Relaxed structures: Pm-3m HoHg(110) on Pn-3m Cu2O(110)

4 cells of HoHg(110) on 3 of Cu2O(110), with [001] along [1-11]; the film is strained by +0.3% and +0.3% in the plane and −0.1% along its normal. The learned potential PET-MAD placed the film on the substrate, for up to three pairs of terminations. DFT then relaxed up to 6 Å on each side of the interface, with the rest of the substrate held and the rest of the film rigid, and the same atoms of each slab alone.

The interface (96 Cu, 20 Hg, 20 Ho and 48 O atoms), relaxed in r2SCAN+rVV10:
184
Lattice="4.2398 5.996 0 -8.4796 5.996 0 0 0 48" pbc="T T F"
Cu -2.422 3.002 6.622
Cu 1.818 3.002 6.622
Cu -2.422 8.998 6.622
O -4.191 3.002 7.275
O 0.049 3.002 7.275
O -6.235 6.001 7.305
O -1.995 6.001 7.305
O 2.245 6.001 7.305
O -4.191 8.998 7.275
Cu -0.877 1.411 7.433
Cu -5.115 4.595 7.438
Cu -0.875 4.595 7.438
Cu -5.117 7.407 7.433
Cu -0.877 7.407 7.433
Cu -5.115 10.591 7.438
Cu -7.337 6.001 8.752
Cu -3.097 6.001 8.752
Cu 1.143 6.001 8.752
Cu -3.316 2.997 8.938
Cu 0.923 2.997 8.938
Cu -3.316 8.993 8.938
Cu -1 1.518 10.295
O -2.087 3.004 10.318
Cu -5.236 4.486 10.289
Cu -0.996 4.486 10.289
O -8.429 6.001 10.252
O -4.189 6.001 10.252
O 0.05 6.001 10.252
Cu -5.24 7.514 10.295
Cu -1 7.514 10.295
O -6.327 9 10.318
O -2.087 9 10.318
Cu -5.236 10.482 10.289
Cu -3.18 2.998 11.774
Cu 1.06 2.998 11.774
Cu -7.42 5.996 11.774
Cu -3.18 5.996 11.774
Cu 1.06 5.996 11.774
Cu -3.18 8.994 11.774
Cu -1.06 1.499 13.272
O -4.24 2.998 13.272
O 0 2.998 13.272
Cu -5.3 4.497 13.272
Cu -1.06 4.497 13.272
Cu 3.18 4.497 13.272
O -6.36 5.996 13.272
O -2.12 5.996 13.272
O 2.12 5.996 13.272
Cu -5.3 7.495 13.272
Cu -1.06 7.495 13.272
O -4.24 8.994 13.272
Cu -3.18 2.998 14.771
Cu 1.06 2.998 14.771
Cu -7.42 5.996 14.771
Cu -3.18 5.996 14.771
Cu 1.06 5.996 14.771
Cu -3.18 8.994 14.771
O 0 0 16.27
Cu -1.06 1.499 16.27
O -2.12 2.998 16.27
O 2.12 2.998 16.27
Cu -5.3 4.497 16.27
Cu -1.06 4.497 16.27
Cu 3.18 4.497 16.27
O -4.24 5.996 16.27
O 0 5.996 16.27
Cu -5.3 7.495 16.27
Cu -1.06 7.495 16.27
O -2.12 8.994 16.27
Cu -3.18 2.998 17.769
Cu 1.06 2.998 17.769
Cu -7.42 5.996 17.769
Cu -3.18 5.996 17.769
Cu 1.06 5.996 17.769
Cu -3.18 8.994 17.769
Cu -1.06 1.499 19.268
O -4.24 2.998 19.268
O 0 2.998 19.268
Cu -5.3 4.497 19.268
Cu -1.06 4.497 19.268
Cu 3.18 4.497 19.268
O -6.36 5.996 19.268
O -2.12 5.996 19.268
O 2.12 5.996 19.268
Cu -5.3 7.495 19.268
Cu -1.06 7.495 19.268
O -4.24 8.994 19.268
Cu -3.18 2.998 20.767
Cu 1.06 2.998 20.767
Cu -7.42 5.996 20.767
Cu -3.18 5.996 20.767
Cu 1.06 5.996 20.767
Cu -3.18 8.994 20.767
O 0 0 22.266
Cu -1.06 1.499 22.266
O -2.12 2.998 22.266
O 2.12 2.998 22.266
Cu -5.3 4.497 22.266
Cu -1.06 4.497 22.266
Cu 3.18 4.497 22.266
O -4.24 5.996 22.266
O 0 5.996 22.266
Cu -5.3 7.495 22.266
Cu -1.06 7.495 22.266
O -2.12 8.994 22.266
Cu -3.18 2.998 23.765
Cu 1.06 2.998 23.765
Cu -7.42 5.996 23.765
Cu -3.18 5.996 23.765
Cu 1.06 5.996 23.765
Cu -3.18 8.994 23.765
O -0.103 3.113 25.144
Cu 3.064 4.477 25.135
O -4.348 8.956 25.146
Cu -1.116 4.642 25.244
O -6.337 5.84 25.236
Cu -1.132 1.588 25.261
Cu -5.205 4.389 25.298
O 2.084 6.047 25.252
O -2.193 6.145 25.318
Cu -5.406 7.441 25.252
Cu -1.01 7.571 25.346
O -4.044 2.971 25.418
Cu -7.745 5.847 26.443
Cu 1.076 2.711 26.612
Cu 0.954 6.068 26.706
Cu -3.399 8.931 26.724
Cu -3.313 6.056 26.803
Cu -2.773 3.3 26.883
Cu 2.654 4.209 27.7
O 3.663 5.826 27.74
Cu -5.543 7.749 27.806
Cu -1.08 1.772 27.907
Cu -0.783 4.178 27.95
Cu -5.547 4.51 28.04
O -0.119 6.042 28.188
Cu -1.298 7.457 28.248
O -2.348 8.987 28.237
O -4.441 5.976 28.271
Cu -7.517 6.235 28.863
Cu 1.059 2.817 28.978
Cu -2.937 4.609 29.047
O -1.93 1.38 29.747
O -4.731 8.29 29.709
Ho 0.878 5.994 30.061
Ho -3.089 9.35 30.242
Ho -5.087 6.372 30.346
Ho -1.207 3 30.717
Hg -4.303 3.306 31.015
Hg -2.022 6.293 31.046
Hg 1.994 3.412 31.268
Hg -8.099 6.23 31.304
Hg -4.256 7.888 33.239
Ho -3.226 4.877 33.42
Ho -1.103 7.853 33.38
Hg -2.263 1.89 33.465
Hg -6.336 4.812 33.485
Hg -0.099 4.913 33.487
Ho 3.157 4.918 33.523
Ho 1.06 1.89 33.647
Hg -0.001 0.356 36.078
Hg -4.241 3.354 36.078
Ho -1.061 3.354 36.078
Hg 2.119 3.354 36.078
Ho -5.301 6.352 36.078
Hg -2.121 6.352 36.078
Ho 1.059 6.352 36.078
Ho -3.181 9.35 36.078
Hg -2.118 1.855 38.731
Ho 1.062 1.855 38.704
Hg -6.357 4.854 38.731
Ho -3.178 4.853 38.704
Hg 0.002 4.854 38.731
Ho 3.181 4.853 38.704
Hg -4.237 7.851 38.731
Ho -1.058 7.851 38.704
Ho -1.061 3.353 41.331
Ho -5.3 6.351 41.331
Ho 1.059 6.351 41.331
Ho -3.181 9.349 41.331
Hg 0 0.355 41.352
Hg -4.24 3.353 41.352
Hg 2.12 3.353 41.352
Hg -2.12 6.351 41.352

The strained slab of Pm-3m HoHg(110) alone (20 Hg and 20 Ho atoms), relaxed in r2SCAN+rVV10:
40
Lattice="4.2398 5.996 0 -8.4796 5.996 0 0 0 24" pbc="T T F"
Hg -0.028 0.429 6.926
Hg -4.263 3.434 6.927
Ho -1.082 3.427 6.864
Hg 2.096 3.434 6.926
Ho -5.331 6.431 6.863
Hg -2.148 6.425 6.925
Ho 1.029 6.431 6.862
Ho -3.202 9.422 6.864
Hg -2.147 1.93 9.39
Ho 1.033 1.931 9.426
Hg -6.386 4.929 9.391
Ho -3.207 4.929 9.421
Hg -0.027 4.929 9.39
Ho 3.153 4.929 9.422
Hg -4.267 7.926 9.39
Ho -1.088 7.927 9.425
Hg -0.028 0.432 12.009
Hg -4.268 3.43 12.009
Ho -1.088 3.43 12.009
Hg 2.092 3.43 12.009
Ho -5.327 6.428 12.009
Hg -2.148 6.428 12.009
Ho 1.032 6.428 12.009
Ho -3.208 9.426 12.009
Ho 1.035 1.932 14.635
Ho -3.205 4.93 14.635
Ho 3.155 4.93 14.635
Ho -1.085 7.928 14.635
Hg -2.144 1.932 14.662
Hg -6.384 4.93 14.662
Hg -0.024 4.93 14.662
Hg -4.264 7.928 14.662
Hg -0.027 0.432 17.282
Hg -4.266 3.43 17.282
Ho -1.088 3.429 17.261
Hg 2.093 3.43 17.282
Ho -5.327 6.427 17.261
Hg -2.147 6.428 17.282
Ho 1.032 6.427 17.261
Ho -3.208 9.425 17.261
